Relaxed point defects in PdIn (P213)

Each is one defect in a periodic cell, named by the atoms that it adds and removes. Nearby atoms may have rearranged, and its site needn't be the most stable one. Unless it was free, the lattice is the bulk crystal's, which may come from another functional.

One interstitial H atom (HIn16Pd16), relaxed in r2SCAN with the lattice free:
33
Lattice="5.238 5.238 -5.2267 -5.238 5.2267 -5.238 -5.2267 5.238 5.238" pbc="T T T"
In -0.494 10.917 -7.369
Pd -2.082 7.285 -5.789
Pd 3.15 7.284 -5.783
Pd -2.072 12.509 -5.784
In 0.474 8.314 -5.716
In -4.703 13.523 -5.683
In -2.139 9.965 -4.778
In 3.069 4.766 -4.698
Pd -4.749 5.705 -4.744
Pd 0.522 5.766 -4.687
Pd -4.693 10.976 -4.683
In -3.183 7.272 -3.177
Pd -5.794 8.372 -3.164
Pd -5.788 13.604 -3.165
In 2.117 7.359 -3.094
Pd -0.599 8.376 -3.148
In -3.099 12.571 -3.09
Pd -3.169 4.66 -2.077
Pd 2.055 4.665 -2.067
In -0.489 5.671 -2.133
Pd -3.153 9.855 -2.073
In -5.721 10.928 -2.134
H -1.739 8.715 -1.734
Pd -2.078 7.301 -0.593
In 0.463 3.079 -0.489
In -4.783 8.316 -0.484
In -2.14 4.733 0.479
Pd -4.688 5.761 0.528
In -7.375 9.96 0.468
In -3.095 7.355 2.122
Pd -5.789 8.382 2.06
In -5.688 5.751 3.074
Pd -3.17 4.666 3.155
